Relaxed crystal structures

Pd2PtBi (Pmma), relaxed in r2SCAN:
{"group": "Pmma", "cell": {"a": 9.406, "b": 5.779, "c": 5.14}, "sites": [["Pd", "2a", 0, 0, 0], ["Pd", "2f", 0.25, 0.5, 0.3475], ["Pd", "4h", 0, 0.2501, 0.5], ["Pt", "4k", 0.25, 0.2472, 0.8286], ["Bi", "2b", 0, 0.5, 0], ["Bi", "2e", 0.25, 0, 0.3453]]}

PdBi (Cmc21), relaxed in r2SCAN:
{"group": "Cmc2_1", "cell": {"a": 8.769, "b": 7.298, "c": 10.725}, "sites": [["Pd", "4a", 0, 0.0876, 0], ["Pd", "4a", 0, 0.3262, 0.4932], ["Pd", "8b", 0.2454, 0.3794, 0.6671], ["Bi", "4a", 0, 0.1235, 0.7276], ["Bi", "4a", 0, 0.3646, 0.2241], ["Bi", "8b", 0.2278, 0.3778, 0.9445]]}

Pd3PtBi4 (Cm), relaxed in r2SCAN:
{"group": "Cm", "cell": {"a": 7.357, "b": 8.67, "c": 5.67, "beta": 107.88}, "sites": [["Pd", "2a", 0, 0, 0], ["Pd", "4b", 0.05, 0.2537, 0.3453], ["Pt", "2a", 0.4101, 0, 0.0054], ["Bi", "2a", 0.3155, 0, 0.4678], ["Bi", "2a", 0.8351, 0, 0.4625], ["Bi", "4b", 0.1844, 0.2744, 0.8953]]}

Pd5Bi2 (C2/m), relaxed in r2SCAN:
{"group": "C2/m", "cell": {"a": 14.292, "b": 5.863, "c": 6.785, "beta": 117.19}, "sites": [["Pd", "4g", 0, 0.249, 0], ["Pd", "4i", 0.132, 0, 0.8562], ["Pd", "4i", 0.4041, 0, 0.5883], ["Pd", "8j", 0.2268, 0.2517, 0.2639], ["Bi", "4i", 0.1006, 0, 0.4038], ["Bi", "4i", 0.3704, 0, 0.1445]]}

Pd5Pt3 (R-3m), relaxed in r2SCAN:
{"group": "R-3m", "cell": {"a": 5.535, "c": 13.616}, "sites": [["Pd", "3a", 0, 0, 0], ["Pd", "3b", 0, 0, 0.5], ["Pd", "9d", 0.5, 0, 0.5], ["Pt", "9e", 0.5, 0, 0]]}

Pd15PtBi4 (P4/mmm), relaxed in r2SCAN:
{"group": "P4/mmm", "cell": {"a": 4.064, "c": 20.318}, "sites": [["Pd", "1a", 0, 0, 0], ["Pd", "2e", 0, 0.5, 0.5], ["Pd", "2g", 0, 0, 0.2002], ["Pd", "2g", 0, 0, 0.4004], ["Pd", "4i", 0, 0.5, 0.0938], ["Pd", "4i", 0, 0.5, 0.2979], ["Pt", "1c", 0.5, 0.5, 0], ["Bi", "2h", 0.5, 0.5, 0.187], ["Bi", "2h", 0.5, 0.5, 0.3961]]}
